Relaxed surfaces of Y2W3O12 (Pbcn)

Miller indices refer to the conventional cell with roughly a = 14.5 Å, b = 10.3 Å, c = 10.4 Å. A slab's termination, or an adsorbate's site, needn't be the most stable one. Unless it was free, the lattice is the bulk crystal's, which may come from another functional.

A (012) slab (144 O, 36 W and 24 Y atoms), relaxed in r2SCAN with the first 121 atoms held:
204
Lattice="14.0503 0 0 0 22.5217 0 0 0 31.8097" pbc="T T F"
O 8.193 5.839 11.979
O 8.978 11.351 11.966
O 1.953 15.462 12.042
O 1.167 20.974 12.029
O 3.315 2.868 12.134
O 4.739 8.931 12.183
O 7.488 1.204 12.313
Y 5.369 2.006 12.298
Y 1.656 13.253 12.291
W 9.035 0.347 12.411
O 10.735 13.94 12.508
O 6.16 17.411 12.486
O 1.953 5.381 12.638
W 2.01 17.152 12.581
O 13.185 0.424 12.675
O 1.167 11.092 12.726
O 9.311 8.605 12.827
O 13.588 13.716 12.946
W 0 9.789 13.021
O 0.463 17.582 13.329
W 0 21.51 13.253
O 4.739 0.172 13.447
O 12.883 20.206 13.549
O 12.097 3.395 13.636
O 0.865 8.352 13.599
W 12.041 14.146 13.694
O 7.89 13.887 13.788
O 3.315 17.359 13.766
W 5.016 8.43 13.864
Y 8.681 6.771 13.977
O 6.562 7.573 13.961
Y 12.394 18.045 13.983
O 10.735 5.909 14.14
O 9.311 22.368 14.091
O 12.883 10.324 14.245
O 12.097 15.836 14.233
O 5.858 2.938 14.296
O 5.072 19.947 14.308
O 3.71 7.353 14.401
O 2.286 13.416 14.45
O 13.588 5.689 14.58
Y 1.656 6.491 14.564
Y 5.369 17.738 14.557
W 12.041 4.832 14.677
O 10.34 18.425 14.775
W 5.016 21.637 14.847
O 0.865 21.896 14.753
O 7.89 4.909 14.942
O 5.072 9.866 14.905
O 5.858 15.577 14.992
O 11.765 13.09 15.094
O 7.488 18.201 15.212
W 7.025 14.274 15.288
W 7.025 3.473 15.52
O 6.562 22.067 15.595
O 2.286 4.657 15.714
O 8.193 2.17 15.815
O 8.978 7.88 15.903
O 6.16 12.837 15.866
W 9.035 18.631 15.96
O 3.71 21.844 16.033
W 2.01 12.915 16.13
O 13.185 18.372 16.055
Y 12.394 11.256 16.243
O 0.463 12.058 16.228
Y 8.681 0.009 16.25
O 11.765 4.331 16.358
O 10.34 10.394 16.407
O 8.193 14.809 16.512
O 8.978 20.321 16.499
O 1.953 1.91 16.575
O 1.167 7.423 16.562
O 3.315 11.838 16.667
O 4.739 17.901 16.716
O 7.488 10.174 16.846
Y 5.369 10.976 16.831
Y 1.656 22.223 16.824
W 9.035 9.317 16.944
O 10.735 0.388 17.041
O 6.16 3.86 17.019
W 2.01 3.6 17.114
O 13.185 9.394 17.208
O 1.953 14.351 17.171
O 1.167 20.062 17.259
O 9.311 17.575 17.36
O 13.588 0.165 17.479
W 0 18.759 17.554
W 0 7.958 17.787
O 0.463 4.03 17.862
O 4.739 9.142 17.98
O 12.883 6.655 18.082
O 0.865 17.322 18.132
W 12.041 0.595 18.227
O 12.097 12.365 18.169
O 7.89 0.336 18.321
O 3.315 3.807 18.299
W 5.016 17.4 18.397
Y 12.394 4.494 18.517
Y 8.681 15.741 18.51
O 6.562 16.543 18.494
O 9.311 8.816 18.624
O 10.735 14.879 18.673
O 12.097 2.285 18.766
O 5.072 6.395 18.841
O 5.858 11.908 18.829
O 12.883 19.294 18.778
O 3.71 16.323 18.934
O 2.286 22.386 18.983
Y 5.369 4.187 19.091
O 13.588 14.659 19.113
Y 1.656 15.461 19.097
W 12.041 13.802 19.21
O 10.34 4.873 19.308
O 0.865 8.345 19.286
W 5.016 8.085 19.38
O 5.072 18.836 19.438
O 5.858 2.025 19.525
O 7.89 13.879 19.475
O 11.765 22.06 19.627
O 7.488 4.65 19.745
W 7.025 0.722 19.821
O 4.859 0.205 7.687
O 4.917 13.378 8.719
O 12.211 17.327 9.044
O 6.632 21.018 9.135
W 5.056 21.942 9.189
O 8.05 4.742 9.371
O 10.686 19.715 9.451
O 3.564 20.902 9.472
O 4.937 10.721 9.68
O 13.713 19.669 9.705
Y 8.541 20.14 9.712
O 5.622 16.487 9.872
O 2.375 4.483 10
W 12.144 18.755 9.979
O 5.96 6.583 10.173
Y 5.579 8.713 10.237
W 4.968 12.47 10.163
Y 1.752 20.009 10.204
O 10.399 9.482 10.301
O 7.855 18.277 10.253
O 5.147 0.658 10.451
O 7.566 9.209 10.536
W 7.088 5.242 10.702
W 6.892 16.887 10.947
O 6.511 12.85 11.019
O 3.489 12.868 11.144
O 7.991 15.486 11.136
O 2.292 18.205 11.146
O 6.176 3.818 11.304
W 9.107 9.648 11.405
O 8.916 21.397 11.395
O 0.346 3.09 11.505
W 1.997 3.95 11.581
O 13.229 9.429 11.551
O 12 18.271 11.687
O 10.393 1.363 11.811
Y 8.547 13.457 11.836
Y 12.477 2.288 11.941
W 7.003 12.444 20.1
O 6.55 8.519 20.169
O 2.304 13.631 20.172
O 13.683 4.899 20.283
O 8.949 17.07 20.267
O 6.145 21.771 20.437
W 9.039 5.127 20.519
O 3.677 8.307 20.516
O 8.133 11.097 20.523
O 2.619 4.829 20.644
Y 8.735 8.983 20.728
Y 12.379 20.178 20.726
W 2.001 21.814 20.674
O 0.372 21.039 20.813
O 11.764 13.332 20.91
O 8.166 1.223 20.989
O 8.955 6.859 21.04
O 1.027 16.4 21.021
O 10.265 19.572 21.085
Y 5.391 20.027 21.203
O 3.318 20.675 21.226
Y 1.547 8.796 21.298
W 1.065 5.136 21.411
O 2.33 10.905 21.43
O 6.114 12.89 21.494
W 8.983 18.366 21.507
O 2.036 0.658 21.69
W 2.188 12.673 21.696
O 7.323 19.111 21.669
O 10.602 9.509 21.766
O 13.052 18.393 21.783
O 9.32 4.16 21.898
O 13.588 9.622 21.915
O 1.139 6.876 22.026
O 0.554 13.001 22.434
W 14.033 16.991 22.355
O 0.906 4.079 22.752
W 12.041 9.84 22.809
O 3.361 13.19 22.819
Y 12.646 13.49 22.875
O 12.963 15.639 22.941
O 9.403 17.648 23
O 11.954 11.545 23.456
O 0.99 17.509 23.635
O 12.016 8.776 24.141

A (111) slab (96 O, 24 W and 16 Y atoms), relaxed in r2SCAN with the first 86 atoms held:
136
Lattice="14.2897 0 0 7.0687 15.7624 0 0 0 31.3776" pbc="T T F"
Y 5.68 9.847 11.872
Y 12.835 9.851 11.862
O 16.9 13.268 11.946
O 9.069 0.558 12.006
O 12.944 12.077 12.017
O 2.563 3.71 12.101
O 13.879 5.156 12.399
O 10.662 9.905 12.411
O 12.699 1.115 12.465
O 8.964 14.218 12.545
O 11.002 5.428 12.598
O 7.784 10.177 12.61
O 19.1 11.623 12.908
O 8.719 3.257 12.992
O 12.594 14.775 13.003
O 4.763 2.066 13.063
Y 8.828 5.482 13.147
Y 15.983 5.487 13.137
O 9.059 7.719 13.423
W 9.23 9.481 13.37
W 17.908 12.863 13.351
W 8.899 1.554 13.461
O 6.64 5.794 13.612
O 5.43 8.418 13.603
O 3.765 6.045 13.785
O 18.752 14.323 13.892
O 13.366 9.461 14.018
W 5.311 6.774 14.26
O 15.218 7.267 14.311
W 8.845 14.655 14.26
O 7.467 1.029 14.369
O 10.345 1.35 14.471
Y 5.293 0.554 14.648
Y 12.449 0.559 14.639
O 7.299 15.469 14.57
O 16.876 12.26 14.662
O 10.175 15.756 14.67
O 15.542 4.235 14.945
O 9.41 10.106 15.023
W 14.374 8.565 15.172
O 8.954 13.184 15.245
O 9.175 5.25 15.349
O 13.318 2.443 15.464
O 15.566 9.653 15.914
O 5.42 6.845 16.029
O 12.709 14.674 16.133
W 14.51 3.531 16.205
O 5.184 1.99 16.355
O 13.342 7.86 16.433
Y 9.301 11.542 16.729
Y 16.435 11.537 16.739
O 11.488 12.101 16.707
O 19.076 15.598 16.715
O 14.364 12.389 16.808
O 18.539 10.745 16.907
O 7.127 11.067 17.009
O 13.666 4.828 17.066
W 9.284 5.321 17.118
W 12.818 13.202 17.118
O 1.228 2.634 17.359
O 17.2 13.534 17.486
O 10.829 6.05 17.592
O 9.164 3.677 17.775
O 7.954 6.301 17.766
W 5.695 10.542 17.917
W 5.365 2.614 18.008
O 5.535 4.376 17.955
W 18.045 14.994 18.027
Y 5.767 6.613 18.231
Y 12.901 6.608 18.24
O 9.832 10.029 18.315
O 5.876 8.838 18.386
O 9.069 13.082 18.374
O 9.784 0.472 18.469
O 6.81 1.918 18.767
O 3.593 6.667 18.779
O 12.699 13.64 18.833
O 16.185 10.98 18.913
O 3.933 2.19 18.967
O 15.005 6.939 18.979
O 12.031 8.385 19.277
O 1.65 0.019 19.36
O 5.525 11.537 19.372
O 19.052 14.59 19.431
Y 1.759 2.244 19.515
Y 8.914 2.249 19.506
O 5.803 12.509 7.67
O 16.36 8.434 9.054
W 5.941 12.66 9.366
O 7.556 13.392 9.734
O 11.278 0.507 10.019
O 12.232 5.44 10.008
O 18.779 13.572 9.967
O 5.973 10.994 10.085
O 13.047 2.764 10.189
O 14.376 0.255 10.261
O 4.816 3.138 10.434
O 11.361 14.034 10.532
Y 16.844 14.813 10.472
Y 9.047 14.878 10.486
W 12.864 1.146 10.69
O 14.334 14.286 10.675
W 16.35 8.589 10.757
O 2.949 0.995 10.964
O 14.935 9.636 11.223
O 17.964 9.249 11.283
O 16.167 6.968 11.471
W 12.83 13.808 11.525
W 3.767 2.479 11.625
W 12.451 5.918 11.634
O 12.568 7.727 11.607
W 16.433 6.177 19.744
O 2.027 4.369 19.77
W 10.827 9.617 19.753
O 12.717 5.127 19.906
W 8.833 14.05 19.852
O 10.92 2.846 20.095
O 13.949 2.459 20.155
O 11.645 11.1 20.414
W 12.534 3.506 20.621
W 16.02 10.949 20.687
O 7.329 13.572 20.702
O 10.302 13.823 20.846
O 9.778 8.957 20.943
Y 12.616 12.98 20.892
Y 19.108 13.044 20.906
O 14.508 11.84 21.116
O 15.837 9.331 21.189
O 8.621 1.101 21.293
O 16.653 6.655 21.369
O 17.606 11.589 21.358
O 17.174 14.286 21.41
O 14.107 14.465 21.644
W 15.722 15.198 22.011
O 12.524 3.661 22.323
O 15.861 15.349 23.708

A (112) slab (144 O, 36 W and 24 Y atoms), relaxed in r2SCAN with the first 100 atoms held:
204
Lattice="17.2749 0 0 5.5804 19.2475 0 0 0 30.4071" pbc="T T F"
O 10.384 0.634 12.05
W 5.059 3.883 12.036
O 16.191 13.923 11.964
O 21.425 14.539 12.12
Y 2.671 6.994 12.203
O 15.694 8.916 12.161
O 6.214 0.112 12.302
O 13.54 14.997 12.404
O 3.994 5.213 12.532
O 13.071 7.262 12.506
O 11.543 12.575 12.64
O 8.464 9.771 12.693
O 14.102 3.274 12.84
Y 5.461 16.274 12.756
O 15.862 16.664 12.862
W 15.218 15.013 12.972
W 1.79 0.456 13.121
O 6.727 18.052 13.231
O 20.181 12.195 13.253
Y 17.127 18.442 13.337
O 8.544 5.697 13.4
O 5.465 2.893 13.453
O 3.937 8.207 13.587
O 13.014 10.256 13.561
O 3.468 0.472 13.689
O 10.794 15.357 13.791
O 18.589 6.552 13.932
Y 14.337 8.475 13.89
O 12.858 0.929 13.973
O 6.624 14.834 14.043
O 0.817 1.545 14.129
W 11.949 11.586 14.057
Y 5.604 0.831 14.354
W 13.696 2.442 14.355
O 15.743 6.8 14.454
O 21.33 16.51 14.507
O 18.484 17.088 14.498
O 15.262 14.454 14.656
O 10.469 10.928 14.784
O 7.554 12.186 14.761
O 6.258 9.356 14.879
Y 8.394 10.112 14.907
O 11.254 17.943 15.03
O 7.679 1.083 15.14
W 8.654 6.216 15.093
W 17.291 6.216 15.093
W 4.58 8.84 15.116
O 15.804 18.936 15.079
O 9.004 7.954 15.17
O 15.648 9.813 15.163
O 12.788 12.599 15.244
O 19.432 14.458 15.237
O 15.177 2.081 15.267
O 12.632 3.476 15.328
W 6.581 13.572 15.291
W 11.144 16.196 15.314
W 19.782 16.196 15.314
O 17.182 4.469 15.378
Y 20.042 12.3 15.5
O 4.903 13.056 15.528
O 3.607 10.226 15.646
O 17.967 11.484 15.623
O 13.174 7.958 15.751
O 9.952 5.324 15.909
O 7.105 5.902 15.9
O 12.693 15.612 15.954
W 9.159 0.722 16.052
Y 17.252 2.333 16.053
O 4.763 1.619 16.278
O 9.997 2.235 16.434
O 4.537 7.578 16.364
W 16.487 10.826 16.35
Y 14.099 13.937 16.517
O 9.846 15.86 16.475
O 17.642 7.055 16.617
O 2.113 2.692 16.718
O 15.422 12.156 16.846
O 7.224 14.205 16.82
O 0.116 0.271 16.954
O 19.891 16.715 17.007
Y 11.309 3.97 17.07
O 4.434 4.36 17.176
O 8.255 10.217 17.154
W 3.79 2.709 17.286
W 13.218 7.399 17.435
O 12.574 5.748 17.545
O 14.334 19.138 17.567
Y 5.699 6.138 17.651
O 19.972 12.64 17.714
O 16.892 9.837 17.767
O 15.364 15.15 17.901
O 7.167 17.199 17.875
O 14.895 7.415 18.003
O 16.641 3.052 18.105
O 12.742 13.496 18.246
Y 8.49 15.418 18.204
O 7.011 7.873 18.287
O 12.471 2.53 18.358
O 12.245 8.489 18.443
W 6.102 18.529 18.371
O 19.107 8.921 7.748
O 17.559 5.494 8.322
O 4.04 10.344 8.572
O 8.207 15.707 8.657
O 1.717 3.156 9.131
W 19.704 9.686 9.146
O 10.067 1.08 9.233
O 19.944 17.819 9.192
Y 5.753 11.398 9.291
O 6.974 13.21 9.351
O 18.824 11.306 9.524
W 17.915 4.536 9.686
O 12.631 7.773 9.724
O 12.816 18.754 9.726
Y 2.965 1.545 9.771
O 9.996 19.192 9.947
W 7.87 14.672 9.979
O 17.585 9.101 10.05
O 7.068 10.008 10.1
O 16.376 3.848 10.308
O 9.891 9.523 10.258
O 13.53 5.183 10.448
O 2.921 8.484 10.42
Y 17.396 12.667 10.426
O 12.2 2.413 10.537
O 14.879 1.004 10.634
W 10.505 1.829 10.706
Y 14.28 3.142 10.687
O 4.246 2.874 10.8
O 4.385 12.068 10.798
O 9.443 14.245 10.774
W 11.482 18.5 10.757
W 20.111 18.483 10.766
O 18.752 5.553 10.922
W 12.506 6.578 10.94
O 8.107 7.39 10.907
O 9.402 3.251 10.99
W 8.401 9.158 11.01
O 19.105 13.722 10.957
O 11.311 16.723 11.041
O 10.782 6.03 11.08
O 6.836 15.57 11.124
O 6.534 4.557 11.345
Y 8.763 5.301 11.297
O 1.735 0.998 11.414
O 21.475 17.64 11.601
W 17.293 9.496 11.728
O 18.587 18.208 11.671
W 20.568 13.076 11.775
Y 11.32 14.685 11.838
O 17.258 11.298 11.957
O 18.563 8.777 12.704
O 9.873 13.635 17.703
O 11.177 11.114 18.45
Y 17.116 7.727 18.569
W 7.868 9.336 18.632
O 9.848 4.204 18.737
W 11.143 12.916 18.679
O 6.961 4.772 18.806
O 3.845 2.167 18.993
Y 19.673 17.11 19.11
O 21.901 17.855 19.062
O 4.325 6.842 19.283
O 17.654 16.382 19.327
O 17.125 5.689 19.366
O 9.331 8.69 19.45
W 20.035 13.254 19.397
O 19.034 19.161 19.417
O 20.329 15.022 19.5
W 15.93 15.834 19.467
O 9.684 16.859 19.485
O 1.334 0.29 19.607
W 8.325 3.929 19.641
W 16.954 3.912 19.65
O 18.993 8.167 19.633
O 6.776 10.344 19.609
Y 8.576 0.022 19.72
W 12.351 1.336 19.701
O 7.977 2.161 19.773
O 10.655 0.752 19.87
Y 11.04 9.745 19.981
O 8.239 13.928 19.987
O 14.906 17.229 19.959
O 18.545 12.889 20.149
O 12.06 18.564 20.099
O 4.093 12.404 20.307
W 3.291 7.74 20.429
O 10.851 13.311 20.357
O 1.165 3.22 20.46
Y 2.616 1.62 20.636
O 15.62 3.658 20.681
O 15.805 14.639 20.683
W 10.52 17.876 20.721
O 9.612 11.106 20.883
O 4.187 9.202 21.056
Y 5.408 11.014 21.116
O 12.788 2.084 21.174
O 8.492 4.593 21.216
O 3.864 0.008 21.276
W 8.732 12.726 21.261
O 2.954 6.705 21.75
O 7.121 12.068 21.835
O 10.877 16.918 22.085
O 9.328 13.491 22.659

A (112) slab (240 O, 60 W and 40 Y atoms), relaxed in r2SCAN with the first 100 atoms held:
340
Lattice="17.2749 0 0 5.5804 19.2475 0 0 0 39.0353" pbc="T T F"
O 4.763 1.619 16.278
O 9.997 2.235 16.434
O 4.537 7.578 16.364
W 16.487 10.826 16.35
Y 14.099 13.937 16.517
O 9.846 15.86 16.475
O 17.642 7.055 16.617
O 2.113 2.692 16.718
O 15.422 12.156 16.846
O 7.224 14.205 16.82
O 0.116 0.271 16.954
O 19.891 16.715 17.007
Y 11.309 3.97 17.07
O 4.434 4.36 17.176
O 8.255 10.217 17.154
W 3.79 2.709 17.286
W 13.218 7.399 17.435
O 12.574 5.748 17.545
O 14.334 19.138 17.567
Y 5.699 6.138 17.651
O 19.972 12.64 17.714
O 16.892 9.837 17.767
O 15.364 15.15 17.901
O 7.167 17.199 17.875
O 14.895 7.415 18.003
O 16.641 3.052 18.105
O 12.742 13.496 18.246
Y 8.49 15.418 18.204
O 7.011 7.873 18.287
O 12.471 2.53 18.358
O 12.245 8.489 18.443
W 6.102 18.529 18.371
Y 17.031 7.775 18.668
W 7.849 9.385 18.669
O 9.903 4.206 18.821
O 7.056 4.784 18.812
O 9.895 13.743 18.768
O 3.834 2.149 18.97
O 21.896 17.871 19.099
O 18.981 19.129 19.075
O 17.686 16.299 19.193
Y 19.821 17.055 19.221
O 17.101 5.639 19.344
O 4.377 6.632 19.393
W 11.444 13.159 19.407
W 20.082 13.159 19.407
W 16.008 15.783 19.43
O 19.106 8.027 19.454
O 20.432 14.897 19.485
O 9.801 16.757 19.477
O 1.36 0.294 19.558
W 12.428 1.268 19.605
O 8.004 2.154 19.551
W 8.354 3.892 19.628
W 16.992 3.892 19.628
O 9.33 9.024 19.581
O 6.784 10.419 19.642
O 11.335 11.412 19.692
O 10.75 0.752 19.842
Y 14.195 19.243 19.814
O 12.12 18.427 19.937
O 15.035 17.169 19.961
O 7.327 14.902 20.065
O 4.105 12.267 20.223
O 18.533 12.845 20.214
O 1.265 3.308 20.268
W 3.312 7.666 20.366
Y 11.405 9.276 20.367
O 16.191 8.562 20.592
O 4.15 9.178 20.748
O 15.964 14.521 20.678
W 10.639 17.769 20.664
Y 2.671 1.633 20.832
O 15.694 3.555 20.79
O 11.794 13.998 20.931
O 13.54 9.636 21.032
O 13.071 1.901 21.134
O 9.575 19.1 21.16
O 8.464 4.41 21.321
O 11.543 7.214 21.268
Y 5.461 10.913 21.384
O 15.862 11.303 21.49
O 19.683 17.161 21.468
W 15.218 9.652 21.6
W 7.37 14.342 21.749
O 2.906 6.834 21.881
O 6.727 12.691 21.859
O 8.544 0.336 22.028
Y 17.127 13.081 21.965
O 11.045 16.78 22.081
O 3.937 2.846 22.215
O 13.014 4.894 22.189
O 9.048 14.358 22.317
O 10.794 9.996 22.419
Y 14.337 3.114 22.518
O 1.314 1.191 22.56
O 18.438 14.816 22.601
W 11.949 6.225 22.685
O 6.624 9.473 22.672
O 6.397 15.432 22.757
O 19.146 8.913 7.751
O 17.514 5.499 8.258
O 4.015 10.439 8.628
O 8.157 15.781 8.663
O 1.787 3.236 9.096
W 19.675 9.755 9.132
O 10.302 1.15 9.184
O 20.042 17.785 9.21
O 6.939 13.248 9.265
O 18.728 11.322 9.437
Y 5.749 11.439 9.379
W 17.947 4.588 9.632
O 4.443 0.06 9.718
O 12.846 18.771 9.848
Y 3.033 1.689 9.868
O 12.819 7.812 9.871
W 7.798 14.707 9.945
O 17.43 9.06 10.005
O 7.066 9.998 10.112
O 16.464 3.849 10.323
O 9.899 9.575 10.385
O 2.829 8.64 10.496
Y 17.458 12.7 10.478
O 14.926 1.016 10.588
O 12.318 2.535 10.628
O 13.699 5.206 10.619
W 10.64 1.893 10.686
W 11.375 18.554 10.685
O 18.764 5.655 10.835
O 8.172 7.331 10.769
O 9.349 14.252 10.759
W 20.19 18.498 10.762
O 4.349 3.018 10.862
Y 14.421 3.158 10.851
O 4.527 12.257 10.947
O 11.104 16.792 10.944
O 9.475 3.257 10.954
O 10.882 5.996 10.979
W 12.596 6.568 11.021
W 8.38 9.097 11.005
O 19.211 13.738 11.073
O 6.74 15.56 11.106
Y 8.871 5.309 11.335
O 6.699 4.618 11.385
O 1.811 1 11.475
O 16.031 14.018 11.59
O 21.576 17.718 11.62
W 17.009 9.405 11.658
O 18.665 18.219 11.672
Y 11.198 14.778 11.815
O 17.047 11.211 11.879
O 10.516 0.678 12.015
O 15.38 8.809 12.01
W 20.664 13.178 11.965
W 5.173 4.06 12.071
O 13.419 15.126 12.102
Y 2.533 7.121 12.169
O 5.907 0.152 12.268
O 4.141 5.455 12.407
O 11.634 12.727 12.633
O 21.474 14.596 12.575
O 12.961 7.183 12.676
O 18.203 8.619 12.703
O 8.329 9.527 12.739
W 15.075 15.017 12.741
Y 5.552 16.39 12.814
O 15.797 16.627 12.832
O 14.365 3.12 13.031
W 1.785 0.527 13.21
O 20.151 12.14 13.289
Y 17.14 18.442 13.256
O 6.913 18.074 13.372
O 5.467 3.073 13.518
O 8.706 5.685 13.466
O 3.944 8.204 13.577
O 13.052 10.354 13.595
O 10.732 15.488 13.789
O 3.405 0.736 13.856
Y 14.254 8.446 13.884
O 18.713 6.278 14
W 11.946 11.662 14.034
O 12.857 0.88 14.086
O 0.659 1.56 14.097
O 6.689 14.889 14.091
Y 5.631 0.924 14.334
O 15.864 6.891 14.353
O 15.021 14.322 14.377
W 13.73 2.352 14.508
O 21.359 16.656 14.534
O 18.473 17.067 14.501
O 10.426 10.969 14.632
O 7.593 12.215 14.72
O 6.225 9.399 14.903
Y 8.37 10.116 14.879
O 7.694 1.087 15.119
W 17.318 6.192 15.091
W 4.557 8.84 15.114
O 15.663 9.828 15.14
O 11.225 18.026 15.102
O 15.807 18.933 15.069
W 8.677 6.244 15.159
O 19.54 14.476 15.182
O 12.632 3.472 15.34
O 9.007 7.977 15.253
O 12.68 12.628 15.328
W 6.604 13.582 15.279
W 19.815 16.233 15.3
W 11.137 16.273 15.342
O 17.012 4.471 15.437
Y 20.05 12.3 15.548
O 4.925 13.042 15.472
O 15.098 1.943 15.559
O 3.562 10.214 15.647
O 17.965 11.514 15.644
O 13.147 7.963 15.759
O 7.093 5.904 15.876
O 12.691 15.656 15.935
W 9.17 0.715 16.045
O 9.934 5.38 16.047
Y 17.224 2.351 16.088
Y 11.212 14.7 22.947
O 18.502 11.671 22.988
W 19.266 16.336 22.99
O 15.745 1.395 23.101
O 4.068 11.147 23.159
O 15.289 9.088 23.276
O 10.471 5.536 23.391
O 7.599 6.837 23.388
Y 8.385 4.751 23.487
O 13.338 15.108 23.476
O 6.236 4.009 23.563
O 11.424 12.58 23.599
W 8.621 0.818 23.736
W 17.298 0.778 23.693
O 15.756 4.423 23.708
O 15.804 13.579 23.695
W 4.557 3.468 23.757
O 19.429 9.074 23.782
O 8.896 2.575 23.853
O 12.773 7.223 23.895
W 6.604 8.211 23.921
W 19.759 10.807 23.877
W 11.118 10.859 23.944
O 20.742 15.964 23.917
O 5.516 18.273 23.933
O 18.209 17.365 23.966
O 4.936 7.652 24.132
Y 2.791 6.935 24.156
O 3.568 4.836 24.316
O 18.01 6.082 24.403
O 7.077 0.395 24.502
W 14.706 14.699 24.527
O 15.543 19.231 24.534
O 13.415 2.729 24.659
O 12.572 10.159 24.683
Y 5.53 16.127 24.702
O 4.472 2.162 24.944
O 10.502 15.491 24.938
O 15.578 16.171 24.949
W 16.49 5.389 25.001
O 9.723 10.773 25.036
O 17.704 1.563 25.246
Y 14.182 8.605 25.152
O 7.756 16.315 25.179
O 15.383 6.697 25.44
O 7.217 8.846 25.459
O 5.694 13.978 25.517
O 19.73 11.366 25.569
O 8.285 4.911 25.747
O 9.828 18.224 25.664
W 9.375 16.524 25.825
Y 16.876 17.857 25.78
O 14.071 13.931 26.004
O 12.639 0.424 26.204
Y 5.609 0.661 26.222
W 13.36 2.034 26.294
O 2.832 7.524 26.296
O 10.233 8.432 26.332
O 16.802 4.324 26.402
O 15.475 9.868 26.359
O 6.962 2.455 26.46
O 7.02 11.596 26.628
O 5.254 16.899 26.768
O 15.017 1.925 26.933
Y 8.628 9.93 26.866
O 13.056 8.242 27.025
W 5.988 12.991 26.964
O 17.919 16.373 27.021
W 7.772 3.873 27.07
Y 17.238 2.273 27.22
O 11.389 5.84 27.156
O 12.405 3.033 27.445
W 11.426 7.646 27.377
O 15.352 18.08 27.363
O 12.44 18.58 27.415
O 9.35 16.051 27.561
Y 19.564 11.742 27.7
O 4.462 12.433 27.65
O 4.421 1.491 27.929
O 9.224 3.313 27.962
W 2.781 7.954 28.03
W 15.839 10.483 28.014
O 17.332 0.259 28.091
O 6.634 4.794 28.088
O 17.554 11.055 28.056
O 18.96 13.794 28.081
O 9.671 11.396 28.2
Y 14.015 13.893 28.185
O 6.812 14.033 28.173
O 1.812 2.799 28.276
O 2.989 9.72 28.267
W 17.796 15.158 28.35
W 13.826 17.8 28.273
O 14.737 11.844 28.417
O 16.118 14.516 28.407
O 13.51 16.035 28.447
W 5.367 17.744 28.351
O 8.332 8.411 28.539
Y 10.978 4.351 28.557
O 18.536 7.476 28.65
O 11.972 13.202 28.712
O 4.094 7.052 28.924
O 11.006 7.991 29.03
W 3.363 2.344 29.091
O 15.617 9.239 29.164
Y 8.128 15.362 29.168
O 21.17 17.528 29.188
O 6.718 16.991 29.317
W 10.489 12.463 29.403
O 9.708 5.729 29.598
Y 5.412 5.612 29.657
O 4.222 3.803 29.77
O 13.974 18.514 29.826
W 8.761 7.296 29.903
O 9.374 13.815 29.939
O 18.134 15.901 29.851
O 3.004 1.27 30.373
O 7.146 6.611 30.407
O 10.921 11.552 30.777
O 9.289 8.138 31.284
